Relaxed structures from a DFT study of these cases:
- the reaction O-H* + Ru(EtCp)2 → O-Ru(EtCp)* + EtCpH (Ru(EtCp)2 = bis(ethylcyclopentadienyl)ruthenium) at a full inhibitor layer of acetylacetone (enol) (bound by Hacac + OH* → C5H7O2* + H2O; 3.3 per nm²), less one molecule per cell, on amorphous HfO2 with 6.7 OH per nm²
- bis(ethylcyclopentadienyl)ruthenium adsorbed on a full inhibitor layer of acetylacetone (enol) (bound by Hacac + OH* → C5H7O2* + H2O; 3.3 per nm²), less one molecule per cell, on amorphous HfO2 with 6.7 OH per nm²
- the reaction [C5H7O2]* + Ru(EtCp)2 → EtCp* + [C5H7O2]Ru(EtCp)* (Ru(EtCp)2 = bis(ethylcyclopentadienyl)ruthenium) at a full inhibitor layer of acetylacetone (enol) (bound by Hacac + OH* → C5H7O2* + H2O; 3.3 per nm²) on amorphous HfO2 with 6.7 OH per nm²
- the reaction O-H* + Ru(EtCp)2 → O-Ru(EtCp)* + EtCpH (Ru(EtCp)2 = bis(ethylcyclopentadienyl)ruthenium) at a full inhibitor layer of acetylacetone (enol) (bound by Hacac + OH* → C5H7O2* + H2O; 3.3 per nm²) on amorphous HfO2 with 6.7 OH per nm²
- the reaction [C5H7O2]* + Ru(EtCp)2 → EtCp* + [C5H7O2]Ru(EtCp)* (Ru(EtCp)2 = bis(ethylcyclopentadienyl)ruthenium) at a full inhibitor layer of acetylacetone (enol) (bound by Hacac + OH* → C5H7O2* + H2O; 3.3 per nm²), less one molecule per cell, on amorphous HfO2 with 6.7 OH per nm²
- bis(ethylcyclopentadienyl)ruthenium adsorbed on a full inhibitor layer of acetylacetone (enol) (bound by Hacac + OH* → C5H7O2* + H2O; 3.3 per nm²) on amorphous HfO2 with 6.7 OH per nm²

They can include metastable forms and reference structures, such as a clean host or a free molecule. Learned potentials proposed many of the starting structures, and made any amorphous part.

A slab (C27H46Hf28O67Ru), relaxed in r2SCAN+rVV10 with the first 49 atoms held:
169
Lattice="11.0452 0 0 -0.3012 10.8186 0 0 0 35" pbc="T T F"
H 3.936 6.808 6
O 4.147 7.473 6.655
H 0.503 1.544 7.021
H 2.618 3.776 7.005
O 1.034 0.885 7.479
O 1.971 3.436 7.627
H 6.892 8.544 7.691
O 1.544 9.102 7.869
O 9.528 8.735 8.066
Hf 3.057 7.979 8.209
H 4.377 10.627 8.22
O 2.018 6.307 8.3
O 4.565 9.685 8.311
O 6.901 8.257 8.61
Hf -0.088 9.996 8.559
O 10.165 4.413 8.75
Hf 2.333 1.742 8.914
O 4.261 1.958 8.916
Hf 1.026 4.792 8.981
H 6.879 6.044 8.958
O 9.872 0.572 9.287
O 6.962 5.309 9.578
O 7.571 2.533 9.751
Hf 8.725 8.243 9.782
O 1.72 0.124 9.932
Hf 5.617 9.168 10.042
O 1.548 3.061 10.13
Hf 8.717 4.309 10.109
O 3.958 7.954 10.117
Hf 5.618 2.347 10.356
O 9.403 6.454 10.389
O 10.53 9.066 10.431
O 5.564 0.263 10.567
Hf 8.797 1.012 10.78
O 7.66 9.826 10.836
O 0.983 5.385 10.872
O 5.046 4.194 10.951
O 6.887 7.56 10.973
O 9.74 2.813 11.216
Hf 6.206 5.764 11.69
O 1.466 8.172 11.661
Hf 0.733 10.249 11.7
Hf -0.152 6.857 11.828
Hf 0.517 3.438 11.92
O 7.726 4.499 11.956
O 4.279 2.079 12.061
O 6.846 1.814 12.203
Hf 3.387 7.977 12.179
O 5.192 9.052 12.168
O 9.997 0.164 12.215
O 1.024 1.501 12.377
O 4.157 6.141 12.396
O 10.286 5.049 12.58
O 2.807 10.175 12.615
Hf 5.191 0.314 12.687
O 9.398 8.127 12.747
Hf 4.029 3.943 12.774
Hf 7.342 8.687 12.782
O 2.045 4.123 13.178
O 6.846 6.837 13.427
Hf 7.414 3.194 13.628
O 5.765 4.32 13.608
O 6.628 10.443 13.607
O 0.45 9.892 13.707
Hf 10.677 1.033 13.943
O 0.427 6.905 13.869
O 10.926 3.117 14.16
O 8.77 1.704 14.267
O 3.063 8.128 14.324
Hf 10.307 5.153 14.544
O 4.328 0.386 14.598
O 3.744 3.015 14.711
O 8.344 4.708 14.73
Hf 10.089 8.572 14.669
Hf 2.243 10.177 14.694
O 7.946 8.689 14.853
Hf 1.787 3.185 15.036
O 1.45 1.163 15.08
Hf 7.891 0.151 15.305
O 6.496 1.941 15.26
H 4.92 7.309 15.316
O 9.606 10.485 15.31
Hf 7.45 6.611 15.417
O 9.611 6.797 15.543
Hf 1.844 6.995 15.456
O 1.005 5.012 15.642
O 5.551 6.873 15.899
O 0.949 8.679 15.883
Hf 4.723 1.843 16.055
O 6.014 10.188 16.519
O 3.193 0.226 16.82
H 5.799 4.286 16.894
O 2.555 3.099 17.04
O 4.947 3.804 17.02
O 7.201 5.16 17.031
O 2.873 6.441 17.041
H 0.569 0.243 17.323
O 8.46 0.784 17.307
O 8.023 7.655 17.332
H 3.989 9.126 17.52
H 1.932 2.875 17.747
H 5.135 7.842 17.734
C 6 9.746 17.724
H 0.895 9.533 17.854
C 2.598 0.284 17.976
Hf 3.47 4.891 18.03
O 5.224 1.444 18.128
H 8.072 2.807 18.095
C 7.919 4.911 18.059
C 4.877 8.849 18.082
C 0.907 10.6 18.083
C 8.824 7.163 18.178
H 9.833 9.03 18.342
C 8.246 0.236 18.437
C 8.863 5.81 18.542
C 7.674 3.606 18.727
C 6.97 10.092 18.665
H 6.6 3.43 18.793
C 9.728 8.111 18.912
C 3.227 0.736 19.126
H 10.707 7.656 19.083
H 4.663 8.833 19.149
H 0.507 10.775 19.079
C 4.571 1.138 19.166
H 9.888 1.347 19.228
O 2.036 4.465 19.223
H 9.519 5.512 19.348
O 4.872 5.722 19.314
H 6.717 7.422 19.433
C 9.085 0.709 19.59
H 8.117 3.563 19.719
H 6.905 9.664 19.655
H 9.295 8.355 19.888
H 2.686 0.665 20.059
H 10.098 3.542 20.129
H 9.204 10.679 20.133
H 8.478 1.277 20.299
C 5.588 5.867 20.364
C 6.445 7.094 20.431
C 5.295 1.138 20.475
H 6.037 1.936 20.505
H 5.822 0.186 20.566
O 3.826 3.629 20.814
H 5.863 7.89 20.907
C 10.676 3.514 21.037
Ru 1.712 3.721 21.006
H 7.336 6.92 21.033
H 0.166 1.341 21.231
H 4.601 1.236 21.304
C 5.575 5.03 21.475
C 0.247 2.347 21.615
H 10.828 5.669 21.637
C 4.618 4.031 21.715
C 0.033 4.634 21.825
H 6.248 5.285 22.283
H 2.818 0.669 22.48
C 0.953 2.719 22.809
H 0.96 10.72 22.769
C 0.857 4.138 22.908
H 4.044 2.489 23.084
C 4.539 3.456 23.104
C 2.059 0.478 23.241
H 5.534 3.365 23.543
H 3.952 4.121 23.743
H 1.309 4.743 23.682
C 1.529 1.783 23.823
H 2.201 10.67 24.017
H 2.314 2.293 24.387
H 0.745 1.55 24.556

A slab (C29H50Hf28O66Ru), relaxed in r2SCAN+rVV10 with the first 49 atoms held:
174
Lattice="11.0452 0 0 -0.3012 10.8186 0 0 0 32.5" pbc="T T F"
H 3.936 6.808 6
O 4.147 7.473 6.655
H 0.503 1.544 7.021
H 2.618 3.776 7.005
O 1.034 0.885 7.479
O 1.971 3.436 7.627
H 6.892 8.544 7.691
O 1.544 9.102 7.869
O 9.528 8.735 8.066
Hf 3.057 7.979 8.209
H 4.377 10.627 8.22
O 2.018 6.307 8.3
O 4.565 9.685 8.312
O 6.901 8.257 8.61
Hf -0.088 9.996 8.559
O 10.165 4.413 8.75
Hf 2.333 1.742 8.914
O 4.261 1.958 8.916
Hf 1.026 4.792 8.981
H 6.879 6.044 8.958
O 9.872 0.572 9.287
O 6.962 5.309 9.578
O 7.571 2.533 9.751
Hf 8.725 8.243 9.782
O 1.72 0.124 9.932
Hf 5.617 9.168 10.042
O 1.548 3.061 10.13
Hf 8.717 4.309 10.109
O 3.958 7.954 10.117
Hf 5.618 2.347 10.356
O 9.403 6.454 10.389
O 10.53 9.066 10.431
O 5.564 0.263 10.567
Hf 8.797 1.012 10.78
O 7.66 9.826 10.836
O 0.983 5.385 10.872
O 5.046 4.194 10.951
O 6.887 7.56 10.973
O 9.74 2.813 11.216
Hf 6.206 5.764 11.69
O 1.466 8.172 11.661
Hf 0.733 10.249 11.7
Hf -0.152 6.857 11.828
Hf 0.517 3.438 11.92
O 7.726 4.499 11.956
O 4.279 2.079 12.061
O 6.846 1.814 12.203
Hf 3.387 7.977 12.179
O 5.192 9.052 12.168
O 9.978 0.181 12.258
O 1.014 1.498 12.362
O 4.184 6.154 12.38
O 10.29 5.043 12.6
O 2.795 10.205 12.607
Hf 5.134 0.316 12.68
Hf 7.366 8.681 12.749
Hf 4.057 3.936 12.821
O 9.415 8.115 12.774
O 2.067 4.098 13.158
O 6.805 6.868 13.479
O 6.669 10.458 13.493
Hf 7.426 3.198 13.588
O 5.799 4.37 13.599
O 0.44 9.924 13.721
O 0.394 6.865 13.906
Hf 10.762 1.082 13.984
O -0.035 3.157 14.192
O 8.848 1.779 14.273
O 3.005 8.114 14.256
O 3.848 2.769 14.616
Hf 10.261 5.142 14.584
O 4.413 0.173 14.66
Hf 10.121 8.621 14.71
Hf 2.235 10.124 14.734
O 8.292 4.767 14.759
O 7.939 8.745 14.822
Hf 7.871 0.186 15.124
O 1.534 1.22 15.102
O 6.533 1.931 15.063
Hf 1.925 3.325 15.063
H 5.046 6.304 15.06
O 3.218 5.248 15.304
Hf 7.501 6.666 15.428
Hf 1.868 6.852 15.362
O 9.598 10.539 15.396
O 9.555 6.862 15.618
O 0.791 4.986 15.846
O 0.963 8.652 15.832
O 5.481 6.342 15.929
Hf 4.835 1.675 16.044
O 6.206 10.802 16.641
H 6.463 3.939 16.796
O 3.195 0.075 16.884
O 3.053 3.093 16.933
O 5.533 3.669 16.873
H 6.031 9.904 16.949
Hf 4.116 5.113 17.071
O 7.711 5.317 17.205
O 2.826 6.888 17.225
O 7.404 7.975 17.209
H 0.53 0.188 17.275
H 2.654 2.917 17.794
H 0.805 9.46 17.777
C 2.523 0.222 17.98
H 2.693 7.471 17.975
C 0.83 10.518 18.051
O 5.11 1.528 18.249
C 8.267 5.495 18.329
C 8.098 7.934 18.271
H 9.19 9.74 18.375
H 9.294 3.65 18.568
O 5.148 6.194 18.677
C 8.59 6.756 18.844
H 7.504 9.914 18.82
O 2.952 4.657 18.887
C 8.371 9.258 18.923
H 0.394 10.682 19.035
C 3.033 0.856 19.116
C 8.56 4.249 19.116
C 4.324 1.406 19.218
H 7.647 3.649 19.179
H 5.563 8.708 19.506
C 4.667 6.799 19.682
H 0.538 5.278 19.829
H 9.119 6.815 19.786
C 2.641 5.423 19.858
H 2.41 0.857 20
H -0.12 8.456 20.008
H 8.666 9.175 19.968
H 8.94 4.454 20.115
H 0.4 1.853 20.159
C 3.424 6.502 20.266
C 5.483 7.917 20.256
H 8.996 0.786 20.381
C 4.801 1.928 20.547
H 4.694 3.018 20.538
C 1.348 5.119 20.548
H 6.498 7.567 20.452
H 5.862 1.708 20.668
H 1.316 4.066 20.829
H 2.199 9.572 20.795
C 0.174 8.648 21.029
C 10.948 1.608 21.086
H 3.091 7.089 21.11
C 9.642 1.045 21.206
H 5.043 8.327 21.164
H 4.232 1.527 21.386
H 1.178 5.748 21.421
C 1.405 9.236 21.447
H 6.764 10.559 21.393
Ru -0.241 10.504 22.122
H 9.486 7.876 22.221
C 10.459 8.344 22.199
H 7.581 9.311 22.327
C 0.418 1.815 22.401
C 6.987 10.223 22.407
C 9.336 0.9 22.597
H 1.384 2.229 22.65
C 1.416 9.306 22.877
H 6.038 9.976 22.889
C 8.037 0.466 23.201
H 3.133 10.517 23.183
H 7.397 1.352 23.307
C 10.471 1.378 23.33
H 3.891 8.115 23.273
C 0.178 8.748 23.336
C 2.553 9.768 23.731
C 3.464 8.61 24.147
H 8.226 0.106 24.216
H 10.55 1.406 24.406
H -0.121 8.652 24.37
H 2.161 10.266 24.623
H 2.905 7.86 24.71
H 4.287 8.961 24.772

A slab (C29H50Hf28O66Ru), relaxed in r2SCAN+rVV10 with the first 49 atoms held:
174
Lattice="11.0452 0 0 -0.3012 10.8186 0 0 0 32.5" pbc="T T F"
H 3.936 6.808 6
O 4.147 7.473 6.655
H 0.503 1.544 7.021
H 2.618 3.776 7.005
O 1.034 0.885 7.479
O 1.971 3.436 7.627
H 6.892 8.544 7.691
O 1.544 9.102 7.87
O 9.528 8.735 8.066
Hf 3.057 7.979 8.209
H 4.377 10.627 8.22
O 2.018 6.307 8.3
O 4.565 9.685 8.312
O 6.901 8.257 8.61
Hf -0.088 9.996 8.559
O 10.165 4.413 8.75
Hf 2.333 1.742 8.914
O 4.261 1.958 8.916
Hf 1.026 4.792 8.981
H 6.879 6.044 8.958
O 9.872 0.572 9.287
O 6.962 5.309 9.578
O 7.571 2.533 9.751
Hf 8.725 8.243 9.782
O 1.72 0.124 9.932
Hf 5.617 9.168 10.042
O 1.548 3.061 10.13
Hf 8.717 4.309 10.109
O 3.958 7.954 10.117
Hf 5.618 2.347 10.356
O 9.403 6.454 10.389
O 10.53 9.066 10.431
O 5.564 0.263 10.567
Hf 8.797 1.012 10.78
O 7.66 9.826 10.836
O 0.983 5.385 10.872
O 5.046 4.194 10.951
O 6.887 7.56 10.973
O 9.74 2.813 11.216
Hf 6.206 5.764 11.69
O 1.466 8.172 11.661
Hf 0.733 10.249 11.7
Hf -0.152 6.857 11.828
Hf 0.517 3.438 11.92
O 7.726 4.499 11.956
O 4.279 2.079 12.061
O 6.846 1.814 12.203
Hf 3.387 7.977 12.179
O 5.192 9.052 12.168
O 9.979 0.181 12.258
O 1.014 1.498 12.362
O 4.184 6.154 12.38
O 10.29 5.044 12.599
O 2.795 10.204 12.607
Hf 5.134 0.315 12.68
Hf 7.366 8.681 12.749
Hf 4.057 3.937 12.821
O 9.415 8.115 12.774
O 2.066 4.099 13.158
O 6.805 6.867 13.479
O 6.669 10.458 13.494
Hf 7.425 3.198 13.588
O 5.798 4.37 13.599
O 0.441 9.924 13.721
O 0.395 6.865 13.906
Hf 10.762 1.082 13.984
O -0.036 3.157 14.191
O 8.848 1.779 14.273
O 3.004 8.114 14.257
O 3.847 2.77 14.615
Hf 10.26 5.141 14.583
O 4.413 0.173 14.659
Hf 10.121 8.62 14.709
Hf 2.236 10.124 14.734
O 8.292 4.767 14.758
O 7.938 8.744 14.822
Hf 7.87 0.186 15.125
O 1.533 1.221 15.101
O 6.533 1.931 15.063
Hf 1.924 3.325 15.063
H 5.046 6.301 15.06
O 3.219 5.25 15.306
Hf 7.5 6.667 15.427
Hf 1.868 6.852 15.364
O 9.598 10.539 15.395
O 9.555 6.862 15.618
O 0.79 4.985 15.846
O 0.964 8.652 15.833
O 5.481 6.342 15.93
Hf 4.833 1.675 16.044
O 6.208 10.8 16.642
H 6.463 3.938 16.797
O 3.195 0.076 16.88
O 3.053 3.092 16.933
O 5.533 3.669 16.872
H 6.036 9.902 16.951
Hf 4.117 5.113 17.072
O 7.711 5.318 17.205
O 2.819 6.88 17.234
O 7.405 7.977 17.21
H 0.533 0.211 17.274
H 2.656 2.917 17.796
H 0.793 9.473 17.762
C 2.526 0.22 17.978
H 2.685 7.464 17.983
C 0.827 10.528 18.045
O 5.111 1.527 18.247
C 8.271 5.496 18.327
C 8.104 7.934 18.269
H 9.187 9.746 18.364
H 9.301 3.653 18.568
O 5.152 6.198 18.675
C 8.599 6.756 18.839
H 7.507 9.908 18.836
O 2.967 4.643 18.894
C 8.379 9.257 18.922
H 0.394 10.689 19.03
C 3.041 0.84 19.119
C 8.563 4.25 19.114
C 4.331 1.393 19.22
H 7.651 3.65 19.174
H 5.537 8.714 19.523
C 4.678 6.788 19.691
H 9.135 6.815 19.777
H 0.565 5.198 19.882
C 2.666 5.394 19.88
H -0.051 8.48 19.944
H 2.422 0.831 20.005
H 8.69 9.169 19.962
H 8.94 4.456 20.115
H 0.412 1.807 20.22
C 3.447 6.472 20.291
C 5.488 7.911 20.264
H 6.513 7.577 20.432
H 9.019 0.724 20.452
C 4.816 1.902 20.55
H 4.743 2.995 20.537
C 1.389 5.069 20.59
H 5.87 1.652 20.676
H 2.257 9.543 20.826
H 1.388 4.018 20.886
C 0.226 8.622 20.977
C 10.971 1.548 21.149
H 3.123 7.047 21.146
H 5.062 8.299 21.187
C 9.671 0.974 21.274
H 4.232 1.518 21.386
C 1.451 9.181 21.446
H 1.218 5.703 21.458
H 6.777 10.511 21.47
H 9.514 7.801 22.1
C 10.489 8.267 22.116
Ru -0.201 10.425 22.149
H 7.638 9.234 22.321
C 0.455 1.736 22.461
C 7.035 10.132 22.461
C 9.38 0.808 22.666
H 1.419 2.155 22.707
C 1.424 9.165 22.875
H 6.105 9.851 22.958
C 8.094 0.349 23.279
C 0.177 8.6 23.3
H 7.454 1.228 23.432
C 10.518 1.282 23.393
H 2.209 9.522 23.524
H 8.005 10.771 24.277
H 10.601 1.309 24.469
C 10.783 8.308 24.7
H 9.696 8.428 24.757
H -0.065 7.249 24.913
H 0.261 10.225 25.556
H 1.49 8.983 25.791
C 0.414 9.165 25.762
H 0.016 8.943 26.752

A slab (C29H50Hf28O66Ru), relaxed in r2SCAN+rVV10 with the first 49 atoms held:
174
Lattice="11.0452 0 0 -0.3012 10.8186 0 0 0 32.5" pbc="T T F"
H 3.936 6.808 6
O 4.147 7.473 6.655
H 0.503 1.544 7.021
H 2.618 3.776 7.005
O 1.034 0.885 7.479
O 1.971 3.436 7.627
H 6.892 8.544 7.691
O 1.544 9.102 7.869
O 9.528 8.735 8.066
Hf 3.057 7.979 8.209
H 4.377 10.627 8.22
O 2.018 6.307 8.3
O 4.565 9.685 8.312
O 6.901 8.257 8.61
Hf -0.088 9.996 8.559
O 10.165 4.413 8.75
Hf 2.333 1.742 8.914
O 4.261 1.958 8.916
Hf 1.026 4.792 8.981
H 6.879 6.044 8.958
O 9.872 0.572 9.287
O 6.962 5.309 9.578
O 7.571 2.533 9.751
Hf 8.725 8.243 9.782
O 1.72 0.124 9.932
Hf 5.617 9.168 10.042
O 1.548 3.061 10.13
Hf 8.717 4.309 10.109
O 3.958 7.954 10.117
Hf 5.618 2.347 10.356
O 9.403 6.454 10.389
O 10.53 9.066 10.431
O 5.564 0.263 10.567
Hf 8.797 1.012 10.78
O 7.66 9.826 10.836
O 0.983 5.385 10.872
O 5.046 4.194 10.951
O 6.887 7.56 10.973
O 9.74 2.813 11.216
Hf 6.206 5.764 11.69
O 1.466 8.172 11.661
Hf 0.733 10.249 11.7
Hf -0.152 6.857 11.828
Hf 0.517 3.438 11.92
O 7.726 4.499 11.956
O 4.279 2.079 12.061
O 6.846 1.814 12.203
Hf 3.387 7.977 12.179
O 5.192 9.052 12.168
O 9.978 0.18 12.258
O 1.015 1.498 12.361
O 4.184 6.155 12.38
O 10.29 5.044 12.599
O 2.795 10.204 12.607
Hf 5.134 0.316 12.681
Hf 7.366 8.682 12.749
Hf 4.057 3.937 12.821
O 9.415 8.115 12.774
O 2.067 4.1 13.158
O 6.804 6.868 13.478
O 6.668 10.458 13.494
Hf 7.425 3.198 13.587
O 5.799 4.371 13.599
O 0.441 9.923 13.721
O 0.396 6.864 13.907
Hf 10.762 1.082 13.984
O -0.036 3.157 14.19
O 8.848 1.779 14.274
O 3.003 8.114 14.259
O 3.848 2.77 14.613
Hf 10.261 5.141 14.582
O 4.413 0.172 14.661
Hf 10.121 8.621 14.71
Hf 2.235 10.122 14.735
O 8.293 4.767 14.756
O 7.938 8.745 14.823
Hf 7.87 0.187 15.125
O 1.533 1.221 15.099
O 6.532 1.931 15.06
Hf 1.925 3.324 15.062
H 5.044 6.305 15.062
O 3.219 5.251 15.306
Hf 7.5 6.666 15.426
Hf 1.867 6.851 15.367
O 9.598 10.539 15.395
O 9.554 6.862 15.616
O 0.79 4.985 15.846
O 0.962 8.652 15.836
O 5.48 6.344 15.931
Hf 4.835 1.675 16.045
O 6.206 10.807 16.641
H 6.465 3.937 16.797
O 3.189 0.078 16.885
O 3.053 3.092 16.928
O 5.535 3.667 16.872
H 6.033 9.914 16.962
Hf 4.119 5.113 17.072
O 7.712 5.314 17.199
O 2.816 6.875 17.24
O 7.405 7.972 17.211
H 0.526 0.238 17.256
H 0.771 9.497 17.747
H 2.658 2.919 17.792
C 2.512 0.233 17.976
H 2.685 7.459 17.988
C 0.81 10.551 18.032
O 5.099 1.524 18.244
C 8.297 5.49 18.309
C 8.118 7.929 18.26
H 9.169 9.762 18.337
H 9.343 3.654 18.521
O 5.157 6.195 18.678
C 8.63 6.751 18.817
O 2.98 4.631 18.894
C 8.393 9.25 18.918
H 7.505 9.884 18.871
H 0.37 10.714 19.014
C 3.021 0.864 19.116
C 8.613 4.243 19.085
C 4.311 1.416 19.215
H 7.708 3.635 19.163
H 5.557 8.692 19.598
C 4.696 6.761 19.714
H 9.19 6.81 19.74
H 0.59 5.126 19.922
C 2.688 5.36 19.897
H 0.072 8.516 19.873
H 8.742 9.155 19.945
H 2.392 0.871 19.997
H 9.009 4.448 20.078
H 0.23 1.753 20.237
C 3.469 6.434 20.319
C 5.518 7.863 20.311
H 4.872 3.044 20.445
H 6.546 7.52 20.446
C 4.795 1.955 20.533
H 8.883 0.607 20.636
C 1.425 5.007 20.619
H 5.8 1.579 20.733
H 1.449 3.953 20.904
C 0.296 8.605 20.925
H 2.326 9.537 20.921
C 10.864 1.47 21.194
H 3.154 6.991 21.189
H 5.111 8.218 21.255
C 9.589 0.868 21.41
H 4.133 1.708 21.361
H 1.252 5.629 21.496
C 1.495 9.141 21.487
H 6.736 10.345 21.767
H 9.528 7.731 21.907
C 10.501 8.189 22.001
Ru -0.198 10.342 22.166
C 0.437 1.659 22.467
H 7.748 9.086 22.468
H 1.404 2.107 22.643
H 3.892 10.34 22.562
C 7.108 9.936 22.709
C 9.406 0.677 22.818
C 1.407 9.058 22.915
C 0.136 8.47 23.224
H 3.077 0.64 23.344
H 6.248 9.572 23.272
C 8.182 0.159 23.507
C 10.585 1.171 23.466
C 3.369 10.556 23.496
H 7.522 1.008 23.727
C 2.47 9.4 23.912
H 3.085 8.506 24.081
H 10.81 8.274 24.22
H 4.123 10.761 24.257
H 10.758 1.171 24.532
H 8.175 10.562 24.475
H 1.993 9.624 24.87

A slab (C15H32Hf28O66), relaxed in r2SCAN+rVV10 with the first 49 atoms held:
141
Lattice="11.0452 0 0 -0.3012 10.8186 0 0 0 30" pbc="T T F"
H 3.936 6.808 6
O 4.147 7.473 6.655
H 0.503 1.544 7.021
H 2.618 3.776 7.005
O 1.034 0.885 7.479
O 1.971 3.436 7.627
H 6.892 8.544 7.691
O 1.544 9.102 7.87
O 9.528 8.735 8.066
Hf 3.057 7.979 8.209
H 4.377 10.627 8.22
O 2.018 6.307 8.3
O 4.565 9.685 8.312
O 6.901 8.257 8.61
Hf -0.088 9.996 8.559
O 10.165 4.413 8.75
Hf 2.333 1.742 8.914
O 4.261 1.958 8.916
Hf 1.026 4.792 8.981
H 6.879 6.044 8.958
O 9.872 0.572 9.287
O 6.962 5.309 9.578
O 7.571 2.533 9.751
Hf 8.725 8.243 9.782
O 1.72 0.124 9.932
Hf 5.617 9.168 10.042
O 1.548 3.061 10.13
Hf 8.717 4.309 10.109
O 3.958 7.954 10.117
Hf 5.618 2.347 10.356
O 9.403 6.454 10.389
O 10.53 9.066 10.431
O 5.564 0.263 10.567
Hf 8.797 1.012 10.78
O 7.66 9.826 10.836
O 0.983 5.385 10.872
O 5.046 4.194 10.951
O 6.887 7.56 10.973
O 9.74 2.813 11.216
Hf 6.206 5.764 11.69
O 1.466 8.172 11.661
Hf 0.733 10.249 11.7
Hf -0.152 6.857 11.828
Hf 0.517 3.438 11.92
O 7.726 4.499 11.956
O 4.279 2.079 12.061
O 6.846 1.814 12.203
Hf 3.387 7.977 12.179
O 5.192 9.052 12.168
O 9.976 0.18 12.259
O 1.013 1.497 12.36
O 4.185 6.155 12.38
O 10.287 5.044 12.597
O 2.797 10.203 12.606
Hf 5.131 0.315 12.682
Hf 7.366 8.684 12.747
Hf 4.056 3.938 12.821
O 9.416 8.115 12.773
O 2.066 4.098 13.157
O 6.807 6.869 13.478
O 6.665 10.457 13.493
Hf 7.424 3.198 13.587
O 5.798 4.371 13.599
O 0.441 9.924 13.721
O 0.396 6.862 13.905
Hf 10.761 1.083 13.983
O -0.038 3.157 14.186
O 8.847 1.782 14.277
O 3.003 8.112 14.261
O 3.846 2.77 14.615
Hf 10.257 5.14 14.58
O 4.41 0.168 14.666
Hf 10.122 8.622 14.708
Hf 2.232 10.117 14.74
O 8.289 4.768 14.761
O 7.94 8.748 14.818
H 5.048 6.308 15.048
Hf 7.871 0.186 15.123
O 1.529 1.223 15.1
O 6.526 1.927 15.056
Hf 1.922 3.324 15.062
O 3.221 5.252 15.302
Hf 7.502 6.674 15.427
Hf 1.863 6.847 15.368
O 9.599 10.54 15.395
O 9.556 6.863 15.613
O 0.787 4.982 15.841
O 0.964 8.651 15.836
O 5.479 6.352 15.92
Hf 4.83 1.674 16.04
O 6.225 10.808 16.649
H 6.471 3.931 16.79
O 3.162 0.06 16.882
O 3.046 3.104 16.929
O 5.541 3.663 16.871
H 6.08 9.915 16.987
Hf 4.131 5.116 17.065
H 0.51 0.143 17.226
O 7.703 5.333 17.204
O 7.434 7.996 17.214
O 2.779 6.832 17.26
H 2.667 2.926 17.8
H 0.752 9.448 17.863
C 2.49 0.207 17.976
H 2.645 7.418 18.007
C 0.787 10.524 18.045
O 5.074 1.507 18.235
C 8.167 7.946 18.25
H 9.159 9.809 18.197
C 8.291 5.505 18.312
H 9.345 3.678 18.542
O 5.166 6.259 18.63
C 8.649 6.761 18.814
O 3.101 4.586 18.942
C 8.496 9.269 18.881
H 7.595 9.877 18.979
H 0.331 10.771 19.002
C 3.01 0.823 19.118
H 7.692 3.639 19.136
C 8.593 4.256 19.088
C 4.303 1.364 19.214
H 5.523 8.764 19.422
C 4.712 6.827 19.666
H 9.22 6.815 19.732
H 8.99 9.165 19.846
H 2.39 0.824 20.003
C 2.826 5.289 19.968
H 8.958 4.461 20.093
H 0.761 4.885 20.171
C 5.493 7.991 20.194
C 3.538 6.43 20.333
H 6.526 7.681 20.368
C 4.822 1.833 20.546
H 4.975 2.915 20.492
H 5.798 1.379 20.728
C 1.663 4.815 20.786
H 1.8 3.759 21.028
H 5.065 8.402 21.106
H 3.239 6.97 21.22
H 4.149 1.601 21.369
H 1.526 5.39 21.699
